Relaxed structures: amorphous Hf41Zr32Al27 oxide

A learned potential made each cell by melting and quenching, and DFT then relaxed it at 0 K.

A cell of the glass, with its volume free (Al10Hf15O67Zr11), relaxed in r2SCAN+rVV10:
103
Lattice="10.6345 0 0 0 10.6345 0 0 0 10.6345" pbc="T T T"
Zr 10.366 1.436 0.096
O 8.293 0.483 0.275
O 4.309 3.009 0.52
O 6.882 3.941 0.519
O 4.88 8.072 0.502
O 9.547 8.638 0.472
O 7.446 7.05 0.552
Hf 1.015 8.709 0.605
O 0.722 3.12 0.725
O 9.45 5.136 0.746
Hf 4.554 10.145 0.735
Al 0.749 4.962 1.091
Hf 2.547 2.414 1.228
Al 8.494 3.617 1.165
O 0.618 6.833 1.197
O 5.271 5.692 1.372
O 0.44 10.565 1.426
O 2.535 4.755 1.512
O 6.412 9.654 1.506
Hf 9.242 7.011 1.621
Hf 3.558 6.74 1.694
Al 6.28 7.804 1.727
O 3.46 0.635 1.98
O 2.505 8.577 2.01
O 9.27 2.131 2.074
Zr 5.55 3.665 2.145
Hf 7.647 0.378 2.377
O 6.533 1.961 2.498
O 8.26 4.368 2.871
O 0.381 4.677 2.895
O 1.437 1.98 3.022
O 3.734 3.061 3.024
O 7.696 7.237 3.039
O 5.014 7.78 3.011
Al 0.271 0.449 3.177
O 10.367 7.937 3.339
O 9.303 10.242 3.269
O 2.486 6.401 3.429
Hf 9.941 3.225 3.741
Zr 2.361 4.395 3.713
Al 2.929 0.909 3.763
O 5.727 4.684 3.939
Hf 1.674 8.189 3.999
O 6.995 9.83 3.997
O 1.627 10.223 4
O 4.395 0.049 4.457
Hf 7.548 5.524 4.48
Zr 8.634 8.631 4.452
O 10.254 1.419 4.697
Zr 5.243 8.837 4.75
O 0.949 3.848 5.188
O 3.046 1.906 5.3
O 8.871 4.07 5.262
O 9.137 6.607 5.286
O 3.412 8.006 5.285
O 3.544 5.037 5.4
O 6.253 2.516 5.636
Al 5.189 4.164 5.619
O 6.852 7.765 5.635
O 1.079 7.142 5.847
Zr 4.878 1.145 6.166
Hf 10.452 5.333 6.184
O 9.384 9.387 6.197
O 6.644 4.98 6.268
Al 2.838 6.569 6.268
Hf 10.176 0.689 6.555
O 5.635 9.879 6.67
Zr 2.315 3.072 6.839
O 1.153 9.854 6.921
O 8.49 1.506 6.957
O 4.415 3.27 7.03
Hf 7.713 3.324 7.076
O 1.821 5.112 7.193
O 1.033 1.683 7.509
O 9.774 3.824 7.495
Hf 0.011 8.263 7.539
Zr 6.947 8.569 7.601
O 3.689 1.054 7.912
O 10.251 6.316 7.917
O 3.318 7.066 7.911
O 8.839 8.319 8.504
Hf 2.021 0.041 8.581
O 6.583 2.391 8.557
O 7.703 5.025 8.754
O 5.795 7.473 8.795
O 2.646 3.322 8.924
O 7.305 10.153 8.863
O 10.152 0.137 9.086
Zr 2.677 5.373 9.067
Zr 4.587 2.682 9.165
Zr 9.672 4.789 9.225
O 1.079 8.723 9.228
O 4.725 4.849 9.281
Al 4.097 7.898 9.371
Al 7.065 1.055 9.645
O 3.523 9.575 9.647
Al 8.832 9.651 9.746
O 0.898 5.185 9.923
O 9.065 2.923 10.124
Hf 6.365 5.663 10.089
O 5.424 0.919 10.285
O 1.887 1.098 10.295
O 2.905 6.939 10.398

A cell of the glass, with its volume free (Al10Hf14O65Zr11), relaxed in r2SCAN+rVV10:
100
Lattice="10.4635 0 0 0 10.4635 0 0 0 10.4635" pbc="T T T"
O 2.725 2.516 0.137
O 4.799 1.143 0.154
O 8.999 7.989 0.256
O 4.622 4.901 0.537
O 4.048 7.609 0.522
O 8.049 4.912 0.665
O 1.136 7.786 0.762
O 10.33 10.313 0.871
Al 6.389 1.48 1.001
O 1.936 4.727 1.046
O 2.569 10.266 1.091
O 8.127 1.943 1.245
Al 0.928 6.09 1.336
O 6.61 10.116 1.258
Hf 6.328 5.751 1.481
Al 10.137 8.691 1.583
Hf 3.439 1.488 1.95
O 1.084 1.739 1.956
Zr 3.076 8.553 1.968
Al 3.359 4.975 2.134
Hf 9.541 1.015 2.307
O 5.473 2.118 2.419
O 10.123 6.246 2.573
O 8.808 9.419 2.623
O 2.308 6.476 2.718
O 6.722 7.372 2.734
O 3.047 3.38 2.871
O 4.868 5.504 2.933
O 1.065 8.696 3.017
O 4.417 9.818 2.955
O 9.767 2.973 3.167
O 7.218 4.695 3.226
Zr 6.823 9.44 3.193
O 7.706 1.095 3.725
Hf 9.234 4.771 3.693
O 2.672 1.059 3.778
Zr 1.319 2.645 3.848
Al 0.895 6.931 3.852
Hf 6.395 2.814 4.123
O 10.317 0.547 4.213
O 0.736 4.724 4.387
Zr 6.033 6.213 4.534
O 9.968 7.923 4.598
O 4.606 7.54 4.672
Al 0.569 9.432 4.674
Hf 3.989 0.17 5.009
O 5.971 9.914 4.997
Al 8.919 1.356 5.127
O 4.97 2.008 5.256
O 8.107 3.021 5.278
O 2.301 9.229 5.315
O 5.737 4.408 5.444
O 2.429 3.376 5.632
O 8.905 5.548 5.594
O 1.494 6.749 5.554
O 7.232 7.643 5.611
O 10.427 2.343 5.884
Al 1.702 5.008 5.941
Zr 3.357 7.475 6.199
O 8.195 0.207 6.297
Zr 9.147 7.601 6.346
O 2.603 1.121 6.399
O 3.382 5.452 6.477
O 0.057 9.427 6.524
Hf 4.296 3.502 6.663
Hf 9.181 3.855 6.835
Zr 6.233 9.038 6.859
O 4.224 9.675 6.85
Al 1.504 2.444 6.974
O 0.66 4.307 7.361
Hf 1.954 9.992 7.412
O 5.159 7.318 7.489
Zr 9.33 0.21 7.938
O 8.714 2.249 7.993
O 2.511 8.06 7.993
O 8.049 8.642 8.024
O 0.748 1.241 8.143
O 4.944 1.953 8.052
O 9.908 6.823 8.061
O 2.737 3.258 8.228
O 4.996 4.63 8.386
O 8.289 4.644 8.485
Al 4.585 0.428 8.94
O 5.817 9.66 8.878
O 0.534 9.482 9.044
O 2.89 0.157 9.08
O 2.477 5.899 9.231
Zr 4.447 6.469 9.23
Zr 0.997 7.476 9.186
O 8.254 0.375 9.637
Hf 4.53 3.145 9.691
Hf 1.467 4.086 9.653
Hf 8.56 6.229 9.683
Zr 8.42 2.962 9.896
O 0.018 2.724 10.128
O 6.59 6.922 10.147
Hf 7.356 9.157 10.093
O 6.446 2.871 10.241
O 0.039 5.679 10.228
Hf 1.281 0.838 10.273

A cell of the glass, with its volume free (Al10Hf15O67Zr11), relaxed in r2SCAN+rVV10:
103
Lattice="10.7661 0 0 0 10.7661 0 0 0 10.7661" pbc="T T T"
Zr 7.027 1.209 0.067
O 10.573 6.559 0.101
O 8.524 2.78 0.354
Al 10.155 8.376 0.392
O 10.672 10.157 0.509
Zr 9.504 4.646 0.614
Hf 10.129 1.395 0.733
O 4.231 3.229 0.712
O 3.142 10.171 0.783
Hf 3.513 1.417 1.129
O 8.4 0.221 1.161
O 1.154 8.258 1.192
O 0.201 3.632 1.323
O 1.463 1.318 1.393
Al 7.15 7.076 1.418
Al 1.456 10.113 1.372
O 5.651 1.244 1.512
O 8.8 8.122 1.524
Hf 4.068 4.82 1.951
O 8.215 5.531 2.022
O 5.632 6.137 1.981
O 2.516 6.266 1.957
O 6.456 8.393 2.547
O 10.087 1.862 2.781
Al 0.989 2.636 2.845
O 2.506 3.679 2.799
Hf 8.147 9.503 2.846
O 3.672 0.798 3.039
O 1.51 9.844 3.114
Zr 1.69 7.794 3.232
O 5.226 3.356 3.348
O 7.288 0.485 3.523
Hf 5.503 1.309 3.609
Zr 5.174 7.28 3.73
O 3.523 8.39 3.744
Al 8.186 5.085 3.763
O 4.036 5.536 4.03
O 9.6 10.297 4.02
O 1.575 1.454 4.142
Hf 8.912 1.451 4.31
Al 2.289 4.673 4.298
O 8.467 3.459 4.433
O 1.482 6.216 4.512
O 0.73 3.702 4.608
O 9.522 5.793 4.644
O 8.102 8.303 4.615
Hf 2.705 10.618 4.557
O 6.691 5.614 4.66
O 0.306 8.368 4.906
O 4.824 10.517 4.947
Hf 5.202 4.105 5.239
O 6.003 2.153 5.399
Al 0.018 6.732 5.464
Al 1.3 2.218 5.704
O 3.15 3.962 5.735
O 5.568 7.687 5.693
O 10.267 1.766 5.795
Hf 9.366 9.402 5.839
Zr 9.879 3.98 6.037
O 8.202 0.493 6.197
Hf 7.554 6.97 6.207
O 2.82 9.165 6.34
O 2.503 1.064 6.389
Hf 4.816 9.329 6.549
O 8.45 5.202 6.818
O 0.437 5.602 6.829
O 9.596 7.506 6.778
O 7.535 8.914 7.11
Hf 6.722 1.624 7.234
O 0.725 3.103 7.229
O 5.92 3.724 7.179
O 0.017 10.185 7.247
O 8.541 2.785 7.516
O 5.035 0.448 7.587
Zr 2.174 4.572 7.639
Al 1.562 9.347 7.675
Hf 9.814 1.177 7.891
Al 3.323 1.131 8.006
O 6.693 6.438 7.99
O 3.996 5.352 8.208
O 3.11 2.874 8.308
Zr 7.453 4.453 8.441
O 5.238 8.615 8.455
Zr 10.381 6.632 8.634
O 2.631 10.358 8.648
O 1.184 7.928 8.662
O 8.083 0.337 8.834
Hf 7.434 9.037 9.112
O 6.412 2.453 9.207
O 1.324 5.368 9.28
O 9.191 5.017 9.387
Zr 5.132 6.645 9.437
Zr 4.603 3.569 9.529
O 9.279 8.319 9.524
O 10.606 1.637 9.57
O 4.058 1.243 9.892
Hf 4.2 9.84 9.879
O 6.152 4.886 9.967
O 3.597 7.912 10.22
O 6.163 10.17 10.304
O 6.746 7.518 10.509
O 3.755 5.419 10.688
Zr 2.058 6.677 10.75
